Relaxed structures from a DFT study of these cases:
- HfCl4 adsorbed on a full inhibitor layer of trichloro(propyl)silane (bound by Si(nPr)Cl3 + H* → SiC3H7Cl2* + HCl; 2.6 per nm²) on amorphous Si3N4 with 4.3 NH2 and 4.3 NH per nm²
- the reaction N-H* + HfCl4 → N-HfCl3* + HCl at a full inhibitor layer of trichloro(propyl)silane (bound by Si(nPr)Cl3 + H* → SiC3H7Cl2* + HCl; 2.6 per nm²) on amorphous Si3N4 with 4.3 NH2 and 4.3 NH per nm²
- the reaction N-[C3H7Cl2Si]* + HfCl4 → N-HfCl3* + [C3H7Cl2Si]Cl at a full inhibitor layer of trichloro(propyl)silane (bound by Si(nPr)Cl3 + H* → SiC3H7Cl2* + HCl; 2.6 per nm²) on amorphous Si3N4 with 4.3 NH2 and 4.3 NH per nm²
- HfCl4 adsorbed on a full inhibitor layer of trichloro(propyl)silane (bound by Si(nPr)Cl3 + H* → SiC3H7Cl2* + HCl; 2.6 per nm²), less one molecule per cell, on amorphous Si3N4 with 4.3 NH2 and 4.3 NH per nm²
- the reaction N-[C3H7Cl2Si]* + HfCl4 → N-HfCl3* + [C3H7Cl2Si]Cl at a full inhibitor layer of trichloro(propyl)silane (bound by Si(nPr)Cl3 + H* → SiC3H7Cl2* + HCl; 2.6 per nm²), less one molecule per cell, on amorphous Si3N4 with 4.3 NH2 and 4.3 NH per nm²
- the reaction N-H* + HfCl4 → N-HfCl3* + HCl at a full inhibitor layer of trichloro(propyl)silane (bound by Si(nPr)Cl3 + H* → SiC3H7Cl2* + HCl; 2.6 per nm²), less one molecule per cell, on amorphous Si3N4 with 4.3 NH2 and 4.3 NH per nm²

They can include metastable forms and reference structures, such as a clean host or a free molecule. Learned potentials proposed many of the starting structures, and made any amorphous part.

A slab (C9Cl9H45HfN46Si34), relaxed in r2SCAN+rVV10 with the first 39 atoms held:
144
Lattice="10.7284 0 0 0.5929 10.8538 0 0 0 27.5" pbc="T T F"
H 2.188 4.547 6
H 5.754 2.33 6.18
H 10.494 4.261 6.169
H 3.997 7.335 6.398
H 6.981 8.052 6.417
H 3.483 2.948 6.589
H 6.258 10.457 6.727
H 5.228 4.859 6.786
Si 1.007 4.577 6.898
H 1.956 8.568 7.009
H 10.335 1.802 7.178
N 3.734 6.919 7.282
Si 5.192 1.868 7.478
N 3.711 2.662 7.536
N 8.811 6.255 7.483
H 2.967 10.382 7.474
N 5.474 0.144 7.553
H 8.732 0.884 7.605
H 11.187 8.916 7.608
N 0.959 6.191 7.706
Si 7.428 7.49 7.714
N 8.138 0.096 7.828
Si 4.791 5.75 7.882
Si 2.231 7.385 7.867
N 10.335 8.554 8.019
N 1.193 3.546 8.275
Si 10.277 6.88 8.401
N 3.258 10.443 8.433
Si 10.619 2.415 8.501
N 6.178 6.616 8.522
Si 6.697 0.455 8.707
N 6.376 2.136 8.839
Si 2.889 3.427 8.774
Si 9.291 9.658 8.783
Si 8.696 4.95 8.914
N 7.897 8.588 8.904
N 9.094 3.269 8.985
N 3.942 4.813 9.137
N 2.371 7.853 9.543
Si 2.273 0.797 9.613
N 0.555 1.161 9.569
Si 3.49 9.26 9.629
N 9.781 5.976 9.796
Si 7.494 3.035 9.868
N 7.276 4.746 9.893
N 3.108 2.259 9.979
N 4.986 8.621 9.985
Si 6.639 8.92 10.042
Si 6.427 6.204 10.216
N 7.107 10.533 10.341
N 9.644 10.563 10.3
Si 3.932 5.085 10.827
N 3.438 10.561 10.799
Si 10.527 0.294 10.895
Si 1.971 7.057 11.093
N 7.042 7.592 11.113
N 5.009 6.287 11.217
N 2.311 5.334 11.322
N 7.769 2.53 11.536
Si 10.002 5.765 11.455
N 0.978 9.681 11.539
Si 8.43 10.34 11.494
Si 3.675 2.444 11.6
N 4.662 3.796 11.639
Si 4.703 7.938 11.606
N 10.487 4.139 11.844
N 0.388 7.042 11.752
N 3.032 8.005 12.094
N 4.759 1.259 12.177
N 10.487 1.359 12.293
N 8.999 8.877 12.322
Si 4.39 10.707 12.253
Si 9.454 2.769 12.354
Si 1.423 4.212 12.356
Si 10.659 8.585 12.357
N 2.222 2.694 12.512
Si 6.443 1.746 12.582
H 4.936 4.081 12.575
N 8.684 6.04 12.551
Si 7.925 7.564 12.563
N 5.251 9.27 12.566
Si 2.162 9.378 12.77
N 7.318 0.315 12.878
Si 1.312 1.402 13.269
N 2.941 10.816 13.287
H 5.825 9.196 13.392
H 8.891 5.68 13.476
H 7.673 0.038 13.781
N 0.908 8.756 13.813
N 6.215 2.639 14.045
N 9.303 3.076 14.092
H 6.6 3.574 14.091
N 1.342 4.749 14.063
N 7.167 7.847 14.107
H 0.86 5.646 14.166
H 8.657 3.817 14.345
H 2.281 4.945 14.413
Cl 4.44 6.393 14.431
H 8.986 2.256 14.609
H 7.657 8.617 14.563
N 1.035 1.788 14.883
Cl 4.893 0.182 15.338
Si 6.227 7.009 15.257
Si 0.533 8.755 15.441
H 1.323 1.025 15.483
Si 5.733 2.059 15.592
Cl 7.176 5.251 15.734
Cl 10.098 7.074 15.812
Cl 9.933 10.294 15.832
Hf 0.63 3.459 16.009
H 3.549 2.705 16.153
H 4.577 4.119 16.183
H 2.565 9.73 16.283
H 2.579 7.974 16.425
C 4.517 3.08 16.511
H 5.107 8.686 16.591
C 1.962 8.865 16.596
Cl 7.354 1.656 16.782
C 5.867 7.929 16.809
H 7.578 9.252 16.802
Cl 2.084 5.153 16.936
Cl 9.48 4.045 17.278
H 5.382 7.208 17.479
C 7.08 8.568 17.494
H 7.813 7.795 17.742
Cl 1.27 1.975 17.795
C 4.57 2.998 18.046
C 1.593 8.984 18.079
H 0.962 9.864 18.226
H 6.558 3.865 18.336
H 4.829 1.982 18.363
H 3.565 3.183 18.424
H 5.222 5.02 18.414
H 1.002 8.111 18.374
H 5.988 10.142 18.5
C 5.529 4.001 18.671
C 6.687 9.339 18.746
H 3.424 9.966 18.681
H 3.458 8.205 18.862
C 2.829 9.093 18.96
H 7.562 9.789 19.217
H 6.204 8.686 19.476
H 5.517 3.918 19.758
H 2.557 9.197 20.012

A slab (C6Cl7H39HfN46Si33), relaxed in r2SCAN+rVV10 with the first 39 atoms held:
132
Lattice="10.7284 0 0 0.5929 10.8538 0 0 0 27.5" pbc="T T F"
H 2.188 4.547 6
H 5.754 2.33 6.18
H 10.494 4.261 6.169
H 3.997 7.335 6.398
H 6.981 8.052 6.417
H 3.483 2.948 6.589
H 6.258 10.457 6.727
H 5.228 4.859 6.786
Si 1.007 4.577 6.898
H 1.956 8.568 7.009
H 10.335 1.802 7.178
N 3.734 6.919 7.282
Si 5.192 1.868 7.478
N 3.711 2.662 7.536
N 8.811 6.255 7.483
H 2.967 10.382 7.474
N 5.474 0.144 7.553
H 8.732 0.884 7.605
H 11.187 8.916 7.608
N 0.959 6.191 7.706
Si 7.428 7.49 7.714
N 8.138 0.096 7.828
Si 4.791 5.75 7.882
Si 2.231 7.385 7.867
N 10.335 8.554 8.019
N 1.193 3.546 8.275
Si 10.277 6.88 8.401
N 3.258 10.443 8.433
Si 10.619 2.415 8.501
N 6.178 6.616 8.522
Si 6.697 0.455 8.707
N 6.376 2.136 8.839
Si 2.889 3.427 8.774
Si 9.291 9.658 8.783
Si 8.696 4.95 8.914
N 7.897 8.588 8.904
N 9.094 3.269 8.985
N 3.942 4.813 9.137
N 2.371 7.853 9.543
Si 2.27 0.8 9.607
N 0.551 1.143 9.555
Si 3.484 9.261 9.625
Si 7.486 3.034 9.841
N 9.794 5.962 9.807
N 7.274 4.745 9.892
N 3.096 2.261 9.987
N 4.98 8.63 9.983
Si 6.637 8.924 10.042
Si 6.423 6.205 10.221
N 7.116 10.534 10.337
N 9.662 10.529 10.3
Si 3.914 5.103 10.82
N 3.414 10.56 10.799
Si 10.545 0.26 10.886
Si 1.959 7.072 11.099
N 7.029 7.601 11.119
N 5 6.297 11.227
N 2.281 5.349 11.255
N 7.769 2.474 11.47
Si 10.002 5.765 11.486
Si 8.443 10.339 11.489
Si 3.665 2.463 11.608
N 4.65 3.81 11.616
Si 4.7 7.952 11.604
N 0.976 9.67 11.606
N 11.109 7.058 11.777
N 10.481 4.135 11.931
N 3.034 8.001 12.136
N 4.741 1.272 12.201
N 10.492 1.352 12.25
Si 4.368 10.723 12.241
Si 9.41 2.752 12.258
N 8.987 8.876 12.343
Si 1.471 4.284 12.415
Si 10.649 8.581 12.424
N 2.223 2.711 12.535
H 5.025 4.096 12.513
N 5.276 9.308 12.53
Si 6.442 1.747 12.581
N 8.671 6.05 12.551
Si 7.904 7.562 12.574
Si 2.161 9.377 12.835
N 7.395 0.363 12.878
Si 1.284 1.432 13.209
N 2.933 10.851 13.302
H 8.794 5.591 13.449
H 5.805 9.226 13.385
H 7.944 10.687 13.737
N 1.697 5.037 13.927
N 0.895 8.781 13.91
N 6.211 2.614 14.037
N 8.945 2.769 13.982
H 1.695 6.045 13.979
H 8.814 1.76 14.121
N 7.192 7.892 14.141
H 5.231 2.561 14.309
H 9.833 2.944 14.474
Cl 5.542 5.45 14.613
H 7.882 8.485 14.608
N 0.836 2.01 14.773
H 1.321 4.621 14.765
H 0.277 1.39 15.35
H 1.653 2.252 15.325
Si 6.116 7.312 15.33
Cl 4.31 8.313 15.376
Hf 7.347 3.349 15.563
Si 0.686 8.715 15.587
Cl 8.848 5.209 15.818
H 0.467 6.362 15.763
Cl 9.455 9.285 16.009
H 2.023 6.871 16.392
C 0.948 7.087 16.425
Cl 1.822 10.151 16.538
Cl 8.436 1.635 16.768
H 7.788 7.18 17.076
C 6.722 7.406 17.076
H 6.794 9.586 17.11
Cl 5.679 3.513 17.257
H 6.241 6.601 17.645
C 0.402 6.883 17.846
H 10.049 7.045 17.841
C 6.478 8.762 17.761
H 5.409 8.905 17.926
H 0.54 5.828 18.102
H 0.788 8.803 18.799
C 1.044 7.75 18.92
H 2.133 7.671 18.895
H 8.31 8.77 18.919
C 7.232 8.851 19.081
H 7.039 9.801 19.58
H 6.933 8.044 19.753
H 0.708 7.438 19.91

A slab (C6Cl8H40HfN46Si33), relaxed in r2SCAN+rVV10 with the first 39 atoms held:
134
Lattice="10.7284 0 0 0.5929 10.8538 0 0 0 27.5" pbc="T T F"
H 2.188 4.547 6
H 5.754 2.33 6.18
H 10.494 4.261 6.169
H 3.997 7.335 6.398
H 6.981 8.052 6.417
H 3.483 2.948 6.589
H 6.258 10.457 6.727
H 5.228 4.859 6.786
Si 1.007 4.577 6.898
H 1.956 8.568 7.009
H 10.335 1.802 7.178
N 3.734 6.919 7.282
Si 5.192 1.868 7.478
N 3.711 2.662 7.536
N 8.811 6.255 7.483
H 2.967 10.382 7.474
N 5.474 0.144 7.553
H 8.732 0.884 7.605
H 11.187 8.916 7.608
N 0.959 6.191 7.706
Si 7.428 7.49 7.714
N 8.138 0.096 7.828
Si 4.791 5.75 7.882
Si 2.231 7.385 7.867
N 10.335 8.554 8.019
N 1.193 3.546 8.275
Si 10.277 6.88 8.401
N 3.258 10.443 8.433
Si 10.619 2.415 8.501
N 6.178 6.616 8.522
Si 6.697 0.455 8.707
N 6.376 2.136 8.839
Si 2.889 3.427 8.774
Si 9.291 9.658 8.783
Si 8.696 4.95 8.914
N 7.897 8.588 8.904
N 9.094 3.269 8.985
N 3.942 4.813 9.137
N 2.371 7.853 9.543
Si 2.266 0.794 9.618
N 0.544 1.146 9.563
Si 3.486 9.259 9.628
Si 7.493 3.032 9.839
N 9.799 5.961 9.789
N 7.273 4.742 9.89
N 3.084 2.261 9.994
N 4.979 8.622 9.996
Si 6.636 8.918 10.038
Si 6.425 6.202 10.22
N 7.098 10.532 10.341
N 9.638 10.537 10.309
Si 3.922 5.093 10.824
N 3.427 10.555 10.808
Si 10.522 0.274 10.887
Si 1.967 7.059 11.091
N 7.03 7.597 11.106
N 5.012 6.282 11.249
N 2.294 5.34 11.265
N 7.77 2.468 11.466
Si 10.031 5.741 11.453
Si 8.421 10.342 11.505
Si 3.649 2.449 11.621
N 4.639 3.794 11.624
Si 4.704 7.943 11.617
N 0.97 9.67 11.553
N 11.112 7.053 11.746
N 10.523 4.113 11.841
N 3.029 7.992 12.128
N 4.739 1.267 12.22
N 10.471 1.345 12.275
Si 9.432 2.772 12.288
Si 4.376 10.704 12.269
Si 1.467 4.265 12.404
Si 10.635 8.578 12.365
N 8.971 8.869 12.352
Si 6.438 1.756 12.533
H 4.994 4.058 12.536
N 8.706 6.022 12.503
N 2.221 2.693 12.572
Si 7.921 7.522 12.551
N 5.243 9.273 12.599
Si 2.147 9.375 12.788
N 7.365 0.374 12.892
Si 1.261 1.406 13.233
H 8.655 5.406 13.306
N 2.918 10.829 13.302
H 5.822 9.137 13.424
H 7.916 10.694 13.749
N 0.871 8.78 13.839
N 6.244 2.808 13.909
N 9.005 3.187 13.925
N 1.617 4.997 13.949
H 7.066 3.42 14.006
H 1.362 5.972 14.04
N 7.067 7.712 14.04
H 6.416 6.985 14.311
H 9.815 3.563 14.409
H 8.691 2.399 14.484
H 1.272 4.472 14.744
N 0.812 1.881 14.825
H 7.663 7.909 14.837
H 10.755 1.402 15.25
H 3.522 3.795 15.209
H 3.621 8.564 15.199
Si 5.51 2.482 15.399
Cl 4.699 0.598 15.487
H 1.58 1.885 15.487
Si 0.546 8.794 15.476
Cl 9.784 10.184 15.936
C 4.289 3.721 15.995
H 4.794 4.694 15.99
Cl 10.399 6.983 16
H 2.925 7.189 16.033
C 3.23 8.234 16.169
C 2.018 9.097 16.549
H 2.282 10.16 16.487
Cl 7.204 5.674 16.685
Cl 7.08 2.264 16.839
H 5.212 7.734 16.917
H 2.025 4.876 17.108
C 4.335 8.312 17.216
H 3.044 2.554 17.324
C 3.657 3.462 17.366
H 4.652 9.344 17.375
H 1.723 8.907 17.587
Cl 10.154 3.173 17.734
C 2.812 4.641 17.83
H 3.435 5.532 17.944
H 4.438 3.259 18.106
H 3.988 7.922 18.176
Hf 8.287 4.427 18.339
H 2.333 4.438 18.789
Cl 9.306 6.135 19.498
Cl 6.938 3.547 20.001

A slab (C6Cl8H40HfN46Si33), relaxed in r2SCAN+rVV10 with the first 39 atoms held:
134
Lattice="10.7284 0 0 0.5929 10.8538 0 0 0 27.5" pbc="T T F"
H 2.188 4.547 6
H 5.754 2.33 6.18
H 10.494 4.261 6.169
H 3.997 7.335 6.398
H 6.981 8.052 6.417
H 3.483 2.948 6.589
H 6.258 10.457 6.727
H 5.228 4.859 6.786
Si 1.007 4.577 6.898
H 1.956 8.568 7.009
H 10.335 1.802 7.178
N 3.734 6.919 7.282
Si 5.192 1.868 7.478
N 3.711 2.662 7.536
N 8.811 6.255 7.483
H 2.967 10.382 7.474
N 5.474 0.144 7.553
H 8.732 0.884 7.605
H 11.187 8.916 7.608
N 0.959 6.191 7.706
Si 7.428 7.49 7.714
N 8.138 0.096 7.828
Si 4.791 5.75 7.882
Si 2.231 7.385 7.867
N 10.335 8.554 8.019
N 1.193 3.546 8.275
Si 10.277 6.88 8.401
N 3.258 10.443 8.433
Si 10.619 2.415 8.501
N 6.178 6.616 8.522
Si 6.697 0.455 8.707
N 6.376 2.136 8.839
Si 2.889 3.427 8.774
Si 9.291 9.658 8.783
Si 8.696 4.95 8.914
N 7.897 8.588 8.904
N 9.094 3.269 8.985
N 3.942 4.813 9.137
N 2.371 7.853 9.543
Si 2.264 0.793 9.618
N 0.541 1.139 9.558
Si 3.488 9.259 9.63
Si 7.496 3.031 9.832
N 9.798 5.961 9.788
N 7.272 4.741 9.888
N 3.086 2.255 9.991
N 4.981 8.625 10.004
Si 6.641 8.917 10.045
Si 6.426 6.201 10.221
N 7.092 10.536 10.348
N 9.633 10.525 10.315
Si 3.916 5.094 10.823
N 3.426 10.556 10.814
Si 10.515 0.272 10.882
Si 1.962 7.058 11.088
N 7.036 7.594 11.111
N 5.012 6.278 11.248
N 2.285 5.34 11.252
N 7.78 2.456 11.446
Si 10.03 5.742 11.451
Si 8.411 10.358 11.519
Si 3.636 2.442 11.625
N 4.614 3.79 11.617
Si 4.707 7.938 11.621
N 0.97 9.674 11.562
N 11.105 7.062 11.74
N 10.525 4.114 11.831
N 3.028 7.984 12.132
N 4.73 1.273 12.261
N 10.457 1.339 12.265
Si 9.431 2.771 12.275
Si 4.378 10.701 12.275
Si 1.467 4.253 12.387
Si 10.625 8.584 12.365
N 8.958 8.883 12.376
Si 6.435 1.788 12.533
H 5.021 4.034 12.514
N 8.708 6.023 12.503
N 2.192 2.67 12.551
Si 7.918 7.52 12.566
N 5.251 9.27 12.602
Si 2.151 9.368 12.788
N 7.357 0.401 12.907
Si 1.242 1.389 13.23
H 8.666 5.401 13.303
N 2.927 10.819 13.32
H 5.767 9.104 13.462
N 6.274 2.967 13.791
H 7.117 3.554 13.781
N 0.866 8.77 13.838
H 7.92 10.737 13.775
N 9.017 3.223 13.899
N 1.67 4.976 13.927
H 1.498 5.968 14.013
N 7.067 7.667 14.061
H 9.824 3.596 14.389
H 6.53 6.869 14.383
H 8.631 2.496 14.492
H 1.333 4.486 14.745
N 0.732 1.804 14.814
H 3.447 3.423 14.835
H 7.62 8.009 14.839
H 10.596 1.397 15.144
H 3.398 7.929 15.082
H 3.604 1.715 15.212
Si 5.685 2.917 15.388
H 1.424 1.758 15.55
Si 0.603 8.744 15.479
C 3.864 2.721 15.569
Cl 10.489 6.826 15.881
Cl 9.813 10.016 16.06
Cl 6.246 4.728 16.223
C 3.259 8.035 16.166
H 2.449 10.043 16.159
H 4.904 9.429 16.401
Cl 6.698 1.45 16.452
H 2.973 7.043 16.531
C 2.132 9.034 16.46
H 5.361 7.734 16.616
H 2.204 3.27 16.83
C 4.574 8.465 16.802
C 3.257 2.992 16.957
Cl 9.892 3.907 17.261
H 3.733 3.87 17.405
H 2.871 0.922 17.488
H 1.912 9.075 17.53
C 3.348 1.81 17.914
H 4.47 8.574 17.884
H 4.383 1.546 18.136
Cl 7.972 7.357 18.121
Hf 9.72 5.873 18.513
H 2.847 2.035 18.858
Cl 1.018 6.828 19.123
Cl 9.058 4.979 20.528

A slab (C6Cl8H40HfN46Si33), relaxed in r2SCAN+rVV10 with the first 39 atoms held:
134
Lattice="10.7284 0 0 0.5929 10.8538 0 0 0 27.5" pbc="T T F"
H 2.188 4.547 6
H 5.754 2.33 6.18
H 10.494 4.261 6.169
H 3.997 7.335 6.398
H 6.981 8.052 6.417
H 3.483 2.948 6.589
H 6.258 10.457 6.727
H 5.228 4.859 6.786
Si 1.007 4.577 6.898
H 1.956 8.568 7.009
H 10.335 1.802 7.178
N 3.734 6.919 7.282
Si 5.192 1.868 7.478
N 3.711 2.662 7.536
N 8.811 6.255 7.483
H 2.967 10.382 7.474
N 5.474 0.144 7.553
H 8.732 0.884 7.605
H 11.187 8.916 7.608
N 0.959 6.191 7.706
Si 7.428 7.49 7.714
N 8.138 0.096 7.828
Si 4.791 5.75 7.882
Si 2.231 7.385 7.867
N 10.335 8.554 8.019
N 1.193 3.546 8.275
Si 10.277 6.88 8.401
N 3.258 10.443 8.433
Si 10.619 2.415 8.501
N 6.178 6.616 8.522
Si 6.697 0.455 8.707
N 6.376 2.136 8.839
Si 2.889 3.427 8.774
Si 9.291 9.658 8.783
Si 8.696 4.95 8.914
N 7.897 8.588 8.904
N 9.094 3.269 8.985
N 3.942 4.813 9.137
N 2.371 7.853 9.543
Si 2.264 0.794 9.617
N 0.542 1.142 9.562
Si 3.488 9.259 9.628
Si 7.494 3.03 9.84
N 9.801 5.961 9.789
N 7.273 4.741 9.889
N 3.085 2.259 9.991
N 4.979 8.621 10.004
Si 6.638 8.915 10.041
Si 6.425 6.201 10.219
N 7.096 10.531 10.342
N 9.635 10.532 10.314
Si 3.92 5.095 10.824
N 3.428 10.555 10.809
Si 10.518 0.276 10.887
Si 1.964 7.058 11.09
N 7.038 7.591 11.103
N 2.29 5.341 11.258
N 5.012 6.282 11.251
N 7.775 2.464 11.464
Si 10.035 5.738 11.452
Si 8.413 10.349 11.511
Si 3.65 2.444 11.618
N 4.629 3.794 11.621
Si 4.7 7.942 11.622
N 0.967 9.671 11.557
N 11.11 7.057 11.75
N 10.532 4.111 11.835
N 3.024 7.986 12.137
N 4.741 1.266 12.218
N 10.467 1.343 12.275
Si 9.434 2.773 12.287
Si 4.379 10.705 12.268
Si 1.474 4.254 12.395
Si 10.624 8.582 12.359
N 8.958 8.873 12.363
Si 6.436 1.77 12.54
H 5 4.045 12.531
N 8.71 6.018 12.5
N 2.216 2.678 12.563
Si 7.918 7.514 12.553
N 5.248 9.273 12.6
Si 2.146 9.374 12.786
N 7.36 0.383 12.9
Si 1.26 1.397 13.232
H 8.654 5.386 13.29
N 2.92 10.822 13.303
H 5.774 9.122 13.455
N 0.854 8.79 13.844
H 7.899 10.701 13.754
N 6.255 2.871 13.867
N 9.024 3.228 13.912
H 7.066 3.499 13.902
N 1.658 4.978 13.938
H 1.434 5.959 14.034
N 7.06 7.669 14.046
H 6.468 6.9 14.337
H 9.838 3.594 14.396
H 8.641 2.502 14.507
H 1.34 4.459 14.747
N 0.801 1.844 14.825
H 7.628 7.947 14.838
H 10.687 1.446 15.217
H 3.774 4.271 15.203
H 3.581 8.927 15.279
Si 5.593 2.674 15.424
Cl 4.584 0.881 15.545
H 1.545 1.805 15.51
Si 0.499 8.81 15.466
Cl 10.46 6.853 15.874
Cl 9.607 10.014 15.938
C 4.511 4.056 15.988
H 3.071 7.431 16.04
H 5.162 4.939 16.051
C 3.222 8.501 16.222
C 1.897 9.17 16.609
H 2.022 10.259 16.632
Cl 7.155 2.507 16.788
H 5.235 8.265 17.009
H 2.418 5.473 17.149
H 3.077 3.033 17.235
C 3.821 3.83 17.339
Cl 10.494 3.88 17.323
Cl 7.378 6.409 17.289
C 4.277 8.696 17.303
H 4.436 9.757 17.503
H 1.593 8.874 17.618
C 3.153 5.093 17.863
H 3.896 5.875 18.031
H 4.548 3.472 18.075
H 3.966 8.226 18.239
Hf 9.344 5.658 18.296
H 2.636 4.909 18.807
Cl 10.653 7.268 19.331
Cl 8.456 4.595 20.133

A slab (C6Cl4H40N46Si33), relaxed in r2SCAN+rVV10 with the first 39 atoms held:
129
Lattice="10.7284 0 0 0.5929 10.8538 0 0 0 27.5" pbc="T T F"
H 2.188 4.547 6
H 5.754 2.33 6.18
H 10.494 4.261 6.169
H 3.997 7.335 6.398
H 6.981 8.052 6.417
H 3.483 2.948 6.589
H 6.258 10.457 6.727
H 5.228 4.859 6.786
Si 1.007 4.577 6.898
H 1.956 8.568 7.009
H 10.335 1.802 7.178
N 3.734 6.919 7.282
Si 5.192 1.868 7.478
N 3.711 2.662 7.536
N 8.811 6.255 7.483
H 2.967 10.382 7.474
N 5.474 0.144 7.553
H 8.732 0.884 7.605
H 11.187 8.916 7.608
N 0.959 6.191 7.706
Si 7.428 7.49 7.714
N 8.138 0.096 7.828
Si 4.791 5.75 7.882
Si 2.231 7.385 7.867
N 10.335 8.554 8.019
N 1.193 3.546 8.275
Si 10.277 6.88 8.401
N 3.258 10.443 8.433
Si 10.619 2.415 8.501
N 6.178 6.616 8.522
Si 6.697 0.455 8.707
N 6.376 2.136 8.839
Si 2.889 3.427 8.774
Si 9.291 9.658 8.783
Si 8.696 4.95 8.914
N 7.897 8.588 8.904
N 9.094 3.269 8.985
N 3.942 4.813 9.137
N 2.371 7.853 9.543
Si 2.266 0.795 9.618
N 0.543 1.142 9.561
Si 3.486 9.26 9.629
Si 7.494 3.031 9.837
N 9.798 5.962 9.787
N 7.272 4.741 9.888
N 3.081 2.263 10
N 4.979 8.623 10.001
Si 6.637 8.917 10.04
Si 6.425 6.201 10.219
N 7.098 10.533 10.342
N 9.639 10.53 10.311
Si 3.919 5.093 10.825
N 3.429 10.557 10.811
Si 10.522 0.271 10.886
Si 1.965 7.058 11.089
N 7.033 7.594 11.107
N 5.011 6.282 11.248
N 2.289 5.339 11.253
Si 10.03 5.739 11.447
N 7.774 2.465 11.461
Si 8.419 10.344 11.507
Si 3.643 2.449 11.63
N 4.629 3.795 11.628
Si 4.704 7.942 11.619
N 0.97 9.671 11.564
N 11.109 7.054 11.742
N 10.523 4.11 11.822
N 3.028 7.988 12.133
N 4.732 1.27 12.241
N 10.47 1.344 12.271
Si 9.433 2.772 12.278
Si 4.376 10.703 12.273
Si 1.46 4.268 12.395
Si 10.63 8.576 12.367
N 8.965 8.87 12.359
Si 6.44 1.763 12.536
H 5.008 4.05 12.534
N 8.708 6.019 12.499
N 2.21 2.694 12.582
Si 7.921 7.517 12.553
N 5.249 9.273 12.597
Si 2.146 9.369 12.796
N 7.371 0.38 12.891
Si 1.254 1.399 13.234
H 8.653 5.392 13.293
N 2.921 10.824 13.311
H 5.784 9.13 13.449
H 7.9 10.7 13.746
N 0.862 8.765 13.845
N 6.261 2.832 13.888
N 9.026 3.208 13.911
N 1.596 5.025 13.923
H 7.093 3.425 13.979
H 1.31 5.99 14.016
N 7.077 7.686 14.053
H 9.832 3.607 14.382
H 6.474 6.93 14.351
H 8.698 2.448 14.499
N 0.793 1.82 14.841
H 1.359 4.501 14.753
H 7.663 7.961 14.833
H 3.276 3.168 14.974
H 10.699 1.351 15.202
Si 5.552 2.506 15.402
H 1.54 1.708 15.516
Si 0.538 8.78 15.481
Cl 5.192 0.477 15.637
H 4.209 4.485 15.611
C 3.992 3.419 15.766
Cl 9.798 10.196 15.949
Cl 10.355 7.002 16.058
H 2.482 10.031 16.12
H 2.772 8.31 16.216
C 2.052 9.092 16.494
Cl 6.956 3.025 16.834
H 1.328 3.771 16.779
C 3.396 3.206 17.16
H 2.378 5.121 17.21
H 3.141 2.148 17.296
C 2.164 4.069 17.416
H 4.158 3.425 17.913
C 1.887 9.142 18.013
H 1.111 9.867 18.274
H 1.529 8.171 18.37
H 3.546 10.487 18.385
H 1.831 3.991 18.452
H 3.973 8.781 18.484
C 3.19 9.507 18.713
H 3.068 9.54 19.797
